Relaxed structures from a DFT study of H2 adsorbed on TiN(111), with a full layer of NH in the places of the next N

They can include metastable forms and reference structures, such as a clean host or a free molecule. Learned potentials proposed many of the starting structures, and made any amorphous part.

A slab (H14N48O12Ti48), relaxed in r2SCAN+rVV10 with the first 48 atoms held:
122
Lattice="10.3475 0 0 -5.1737 8.9612 0 0 0 27" pbc="T T F"
O 1.725 0 5
O 6.898 0 5
O -0.862 1.494 5
O 4.311 1.494 5
O 1.725 2.987 5
O 6.898 2.987 5
O -0.862 4.481 5
O 4.311 4.481 5
O -3.449 5.974 5
O 1.725 5.974 5
O -0.862 7.468 5
O 4.311 7.468 5
Ti 3.449 0 5.95
Ti 8.623 0 5.95
Ti 0.862 1.494 5.95
Ti 6.036 1.494 5.95
Ti -1.725 2.987 5.95
Ti 3.449 2.987 5.95
Ti 0.862 4.481 5.95
Ti 6.036 4.481 5.95
Ti -1.725 5.974 5.95
Ti 3.449 5.974 5.95
Ti -4.311 7.468 5.95
Ti 0.862 7.468 5.95
N 0 0 7.17
N 5.174 0 7.17
N 2.587 1.494 7.17
N 7.761 1.494 7.17
N 0 2.987 7.17
N 5.174 2.987 7.17
N -2.587 4.481 7.17
N 2.587 4.481 7.17
N 0 5.974 7.17
N 5.174 5.974 7.17
N -2.587 7.468 7.17
N 2.587 7.468 7.17
Ti 1.725 0 8.389
Ti 6.898 0 8.389
Ti -0.862 1.494 8.389
Ti 4.311 1.494 8.389
Ti 1.725 2.987 8.389
Ti 6.898 2.987 8.389
Ti -0.862 4.481 8.389
Ti 4.311 4.481 8.389
Ti -3.449 5.974 8.389
Ti 1.725 5.974 8.389
Ti -0.862 7.468 8.389
Ti 4.311 7.468 8.389
N 3.449 0 9.611
N 8.623 0 9.611
N 0.862 1.493 9.611
N 6.036 1.494 9.61
N -1.724 2.987 9.61
N 3.449 2.987 9.61
N 0.862 4.481 9.61
N 6.036 4.481 9.611
N -1.725 5.975 9.611
N 3.45 5.975 9.611
N -4.311 7.468 9.611
N 0.862 7.468 9.61
Ti 0.001 0 10.837
Ti 5.175 0.001 10.834
Ti 2.587 1.495 10.835
Ti 7.761 1.495 10.834
Ti 0 2.989 10.834
Ti 5.174 2.988 10.834
Ti -2.586 4.481 10.835
Ti 2.587 4.481 10.834
Ti 0.001 5.975 10.834
Ti 5.175 5.976 10.837
Ti -2.587 7.469 10.837
Ti 2.587 7.469 10.835
N 1.724 -0.001 12.053
N 6.898 0 12.051
N -0.862 1.494 12.051
N 4.312 1.494 12.051
N 1.725 2.988 12.051
N 6.899 2.987 12.051
N -0.862 4.481 12.051
N 4.311 4.481 12.051
N -3.45 5.976 12.053
N 1.725 5.975 12.051
N -0.862 7.468 12.051
N 4.313 7.468 12.053
Ti 3.451 0.005 13.282
Ti 8.624 0.003 13.282
Ti 0.866 1.498 13.282
Ti 6.038 1.497 13.283
Ti -1.722 2.989 13.285
Ti 3.452 2.992 13.285
Ti 0.864 4.484 13.283
Ti 6.039 4.484 13.282
Ti -1.723 5.976 13.282
Ti 3.45 5.979 13.282
Ti -4.309 7.472 13.296
Ti 0.863 7.471 13.285
N -0.001 0.003 14.357
N 5.174 0.001 14.356
N 2.588 1.495 14.355
N 7.762 1.494 14.356
N 0.001 2.987 14.356
N 5.175 2.989 14.356
N -2.586 4.481 14.355
N 2.588 4.482 14.356
N 0 5.975 14.356
N 5.173 5.973 14.357
N -2.584 7.469 14.357
N 2.586 7.469 14.355
H 10.321 0.027 15.37
H 2.581 1.484 15.369
H 7.753 1.484 15.37
H -0.004 2.98 15.37
H 5.171 2.977 15.37
H 2.58 4.473 15.37
H 7.755 4.473 15.369
H 5.148 5.93 15.369
H -0.005 5.963 15.37
H -2.55 7.458 15.37
H 2.584 7.459 15.369
H -0.005 8.955 15.37
H 6.031 7.463 16.846
H 6.032 7.466 17.59

A slab (H14N48O12Ti48), relaxed in rev-vdW-DF2 with the first 48 atoms held:
122
Lattice="10.362 0 0 -5.181 8.9737 0 0 0 27.0378" pbc="T T F"
O 1.727 0 5.007
O 6.908 0 5.007
O -0.863 1.496 5.007
O 4.317 1.496 5.007
O 1.727 2.991 5.007
O 6.908 2.991 5.007
O -0.863 4.487 5.007
O 4.317 4.487 5.007
O -3.454 5.982 5.007
O 1.727 5.982 5.007
O -0.863 7.479 5.007
O 4.317 7.479 5.007
Ti 3.454 0 5.958
Ti 8.635 0 5.958
Ti 0.863 1.496 5.958
Ti 6.045 1.496 5.958
Ti -1.727 2.991 5.958
Ti 3.454 2.991 5.958
Ti 0.863 4.487 5.958
Ti 6.045 4.487 5.958
Ti -1.727 5.982 5.958
Ti 3.454 5.982 5.958
Ti -4.317 7.479 5.958
Ti 0.863 7.479 5.958
N 0 0 7.18
N 5.181 0 7.18
N 2.591 1.496 7.18
N 7.772 1.496 7.18
N 0 2.991 7.18
N 5.181 2.991 7.18
N -2.591 4.487 7.18
N 2.591 4.487 7.18
N 0 5.982 7.18
N 5.181 5.982 7.18
N -2.591 7.479 7.18
N 2.591 7.479 7.18
Ti 1.727 0 8.401
Ti 6.908 0 8.401
Ti -0.863 1.496 8.401
Ti 4.317 1.496 8.401
Ti 1.727 2.991 8.401
Ti 6.908 2.991 8.401
Ti -0.863 4.487 8.401
Ti 4.317 4.487 8.401
Ti -3.454 5.982 8.401
Ti 1.727 5.982 8.401
Ti -0.863 7.479 8.401
Ti 4.317 7.479 8.401
N 3.454 0 9.624
N 8.635 0.001 9.624
N 0.864 1.496 9.624
N 6.045 1.496 9.623
N -1.727 2.992 9.623
N 3.454 2.992 9.624
N 0.864 4.487 9.623
N 6.045 4.488 9.624
N -1.727 5.983 9.624
N 3.454 5.983 9.624
N -4.317 7.479 9.624
N 0.864 7.479 9.623
Ti 0.001 0.001 10.852
Ti 5.182 0.002 10.85
Ti 2.591 1.498 10.851
Ti 7.772 1.498 10.85
Ti 0 2.993 10.85
Ti 5.181 2.993 10.85
Ti -2.589 4.488 10.851
Ti 2.591 4.488 10.85
Ti 0.001 5.984 10.85
Ti 5.182 5.984 10.852
Ti -2.59 7.48 10.852
Ti 2.591 7.48 10.851
N 1.727 0 12.069
N 6.908 0.001 12.067
N -0.863 1.497 12.067
N 4.318 1.497 12.067
N 1.727 2.992 12.067
N 6.908 2.992 12.067
N -0.863 4.488 12.067
N 4.318 4.487 12.067
N -3.454 5.984 12.069
N 1.727 5.983 12.067
N -0.863 7.479 12.067
N 4.319 7.479 12.069
Ti 3.456 0.004 13.298
Ti 8.635 0.002 13.298
Ti 0.866 1.499 13.298
Ti 6.046 1.499 13.299
Ti -1.724 2.993 13.3
Ti 3.457 2.996 13.3
Ti 0.865 4.49 13.299
Ti 6.047 4.489 13.298
Ti -1.725 5.984 13.298
Ti 3.455 5.986 13.298
Ti -4.316 7.481 13.308
Ti 0.864 7.481 13.3
N 0 0.002 14.382
N 5.181 0.001 14.382
N 2.591 1.497 14.381
N 7.772 1.496 14.382
N 0.001 2.992 14.382
N 5.182 2.993 14.382
N -2.59 4.487 14.381
N 2.591 4.488 14.382
N 0 5.984 14.382
N 5.181 5.982 14.382
N -2.589 7.479 14.382
N 2.59 7.479 14.381
H 10.343 0.021 15.405
H 2.587 1.49 15.405
H 7.766 1.489 15.405
H -0.003 2.986 15.405
H 5.179 2.984 15.405
H 2.585 4.481 15.405
H 7.768 4.479 15.405
H 5.162 5.949 15.404
H -0.004 5.974 15.405
H -2.567 7.471 15.405
H 2.585 7.472 15.405
H -0.004 8.969 15.405
H 5.999 7.475 17.077
H 5.995 7.478 17.829

A slab (H14N48O12Ti48), relaxed in vdW-DF2 with the first 48 atoms held:
122
Lattice="10.6041 0 0 -5.3021 9.1834 0 0 0 27.6696" pbc="T T F"
O 1.768 0 5.124
O 7.069 0 5.124
O -0.883 1.531 5.124
O 4.418 1.531 5.124
O 1.768 3.061 5.124
O 7.069 3.061 5.124
O -0.883 4.592 5.124
O 4.418 4.592 5.124
O -3.535 6.122 5.124
O 1.768 6.122 5.124
O -0.883 7.653 5.124
O 4.418 7.653 5.124
Ti 3.534 0 6.098
Ti 8.837 0 6.098
Ti 0.883 1.531 6.098
Ti 6.186 1.531 6.098
Ti -1.768 3.061 6.098
Ti 3.534 3.061 6.098
Ti 0.883 4.592 6.098
Ti 6.186 4.592 6.098
Ti -1.768 6.122 6.098
Ti 3.534 6.122 6.098
Ti -4.418 7.653 6.098
Ti 0.883 7.653 6.098
N 0 0 7.348
N 5.302 0 7.348
N 2.651 1.531 7.348
N 7.953 1.531 7.348
N 0 3.061 7.348
N 5.302 3.061 7.348
N -2.651 4.592 7.348
N 2.651 4.592 7.348
N 0 6.122 7.348
N 5.302 6.122 7.348
N -2.651 7.653 7.348
N 2.651 7.653 7.348
Ti 1.768 0 8.597
Ti 7.069 0 8.597
Ti -0.883 1.531 8.597
Ti 4.418 1.531 8.597
Ti 1.768 3.061 8.597
Ti 7.069 3.061 8.597
Ti -0.883 4.592 8.597
Ti 4.418 4.592 8.597
Ti -3.535 6.122 8.597
Ti 1.768 6.122 8.597
Ti -0.883 7.653 8.597
Ti 4.418 7.653 8.597
N 3.535 0 9.848
N 8.837 0 9.848
N 0.884 1.531 9.848
N 6.186 1.531 9.847
N -1.767 3.062 9.847
N 3.535 3.062 9.847
N 0.884 4.592 9.847
N 6.186 4.592 9.848
N -1.767 6.123 9.848
N 3.535 6.123 9.848
N -4.418 7.653 9.848
N 0.884 7.653 9.847
Ti 0.001 0.001 11.104
Ti 5.303 0.002 11.102
Ti 2.652 1.532 11.103
Ti 7.954 1.532 11.102
Ti 0 3.063 11.102
Ti 5.302 3.062 11.102
Ti -2.65 4.593 11.103
Ti 2.651 4.593 11.102
Ti 0.001 6.124 11.102
Ti 5.303 6.124 11.104
Ti -2.651 7.654 11.104
Ti 2.651 7.654 11.103
N 1.767 0 12.347
N 7.069 0 12.346
N -0.884 1.531 12.345
N 4.419 1.531 12.346
N 1.767 3.062 12.346
N 7.069 3.061 12.346
N -0.883 4.592 12.346
N 4.418 4.591 12.345
N -3.535 6.123 12.347
N 1.767 6.122 12.346
N -0.883 7.653 12.346
N 4.419 7.653 12.347
Ti 3.536 0.004 13.613
Ti 8.838 0.002 13.613
Ti 0.886 1.534 13.613
Ti 6.187 1.534 13.614
Ti -1.765 3.063 13.615
Ti 3.537 3.065 13.615
Ti 0.885 4.595 13.614
Ti 6.188 4.595 13.613
Ti -1.766 6.124 13.613
Ti 3.536 6.126 13.613
Ti -4.417 7.656 13.621
Ti 0.884 7.656 13.615
N -0.001 0.002 14.695
N 5.302 0 14.694
N 2.651 1.531 14.694
N 7.953 1.531 14.694
N 0 3.061 14.694
N 5.302 3.062 14.694
N -2.651 4.592 14.694
N 2.651 4.592 14.694
N 0 6.123 14.694
N 5.301 6.121 14.695
N -2.65 7.653 14.695
N 2.651 7.653 14.694
H 10.59 0.016 15.714
H 2.649 1.527 15.713
H 7.95 1.526 15.714
H -0.002 3.057 15.714
H 5.301 3.057 15.714
H 2.648 4.588 15.714
H 7.951 4.587 15.713
H -0.003 6.117 15.714
H 5.287 6.097 15.713
H -2.631 7.649 15.714
H 2.648 7.649 15.713
H -0.003 9.18 15.714
H 6.161 7.64 17.346
H 6.15 7.64 18.083
